Relaxed surfaces of AuPdIn2Rh (P2/m)

Miller indices refer to the conventional cell with roughly a = 4.6 Å, b = 3.1 Å, c = 11.6 Å, beta = 94.5°. A slab's termination, or an adsorbate's site, needn't be the most stable one. Unless it was free, the lattice is the bulk crystal's, which may come from another functional.

A (001) slab (2 Au, 4 In, 2 Pd and 2 Rh atoms), relaxed in r2SCAN+rVV10 with the first 2 atoms held:
10
Lattice="3.2024 0 0 0 4.5763 0 0 0 23.5166" pbc="T T F"
In 1.601 1.717 11.687
Rh 0 3.996 11.728
In 1.601 1.718 7.048
Pd 0 4.006 7.307
Rh 0 1.717 9.473
In 1.601 4.005 9.48
Pd 0 1.709 13.876
In 1.601 4.012 14.014
Au 1.601 2.267 16.278
Au 0 4.562 16.332

A (112) slab (10 Au, 20 In, 10 Pd and 10 Rh atoms), relaxed in r2SCAN+rVV10:
50
Lattice="5.5855 0 0 -2.915 12.9684 0 0 0 24.2243" pbc="T T F"
In 2.957 11.619 7.05
In -0.653 8.904 7.222
Au 1.704 1.186 7.347
Au 4.489 1.231 7.399
In 3.199 3.761 7.392
In 1.285 6.404 7.395
Pd 0.19 11.539 7.397
Rh 2.139 9.01 7.567
Pd 0.383 3.796 7.74
Rh 4.064 6.347 7.706
Pd -1.542 10.402 9.538
In 1.249 10.416 9.62
In 3.138 7.771 9.733
Au 2.657 12.963 9.749
Au 2.773 0.041 9.795
Rh 0.345 7.792 9.788
In 1.406 2.537 9.915
Rh 2.257 5.117 9.861
In -0.531 5.186 9.882
Pd 4.197 2.573 10.049
In -0.585 9.238 11.916
Pd 2.205 9.162 11.907
In 1.334 6.549 12.031
Rh -1.47 6.625 12.066
Au -1.958 11.765 12.112
Au 0.834 11.765 12.112
Rh 0.468 3.937 12.158
In 3.25 4.012 12.193
In 5.169 1.324 12.308
Pd 2.379 1.399 12.317
Pd 0.387 7.988 14.175
In -0.47 5.375 14.342
In 3.177 8.024 14.309
Rh 4.239 2.769 14.436
Rh 2.327 5.444 14.363
Au 1.811 10.521 14.429
In 1.446 2.79 14.491
Au -0.988 10.567 14.475
In 3.335 0.146 14.605
Pd 0.54 0.16 14.687
Rh 0.52 4.215 16.518
Pd -1.384 6.765 16.484
Rh 2.444 1.552 16.658
In 3.299 4.158 16.829
In 1.385 6.801 16.832
Au 0.095 9.331 16.825
Pd 1.479 11.991 16.828
Au 2.88 9.375 16.877
In -0.348 1.658 17.002
In -1.288 11.911 17.174

A (100) slab (12 Au, 24 In, 12 Pd and 12 Rh atoms), relaxed in r2SCAN+rVV10:
60
Lattice="3.2024 0 0 0 23.1767 0 0 0 27.9923" pbc="T T F"
Au 0 23.015 7.352
In 1.601 20.754 7.702
In 1.601 9.261 7.937
In 1.601 4.9 8.278
In 1.601 16.482 8.308
Rh 0 7.121 8.44
Rh 0 18.698 8.44
Pd 0 2.665 8.619
Pd 0 14.237 8.692
Au 1.601 11.878 9.126
Au 1.601 0.407 9.482
Pd 0 9.705 10.244
Pd 0 21.231 10.278
In 1.601 7.391 10.566
In 1.601 18.973 10.557
Rh 0 5.131 10.73
Rh 0 16.701 10.738
In 1.601 2.886 10.839
In 1.601 14.431 10.838
Au 0 12.18 11.583
Au 0 0.572 11.759
In 1.601 9.884 12.531
In 1.601 21.461 12.553
Rh 0 7.633 12.8
Rh 0 19.211 12.814
In 1.601 5.341 12.949
In 1.601 16.919 12.941
Pd 0 3.093 13.127
Pd 0 14.661 13.101
Au 1.601 12.309 13.933
Au 1.601 0.727 14.059
Pd 0 9.944 14.866
Pd 0 21.552 14.891
In 1.601 7.696 15.043
In 1.601 19.294 15.052
Rh 0 5.404 15.192
Rh 0 17.003 15.178
In 1.601 14.753 15.439
In 1.601 3.153 15.461
Au 0 12.465 16.234
Au 0 0.857 16.409
In 1.601 10.15 17.153
In 1.601 21.783 17.154
Rh 0 7.906 17.262
Rh 0 19.512 17.254
In 1.601 5.646 17.426
In 1.601 17.24 17.435
Pd 0 3.331 17.748
Pd 0 14.982 17.714
Au 1.601 12.63 18.51
Au 1.601 1.159 18.866
Pd 0 21.977 19.3
Pd 0 10.371 19.373
Rh 0 5.915 19.552
Rh 0 17.515 19.553
In 1.601 8.136 19.714
In 1.601 19.732 19.684
In 1.601 3.776 20.055
In 1.601 15.46 20.291
Au 0 13.199 20.64
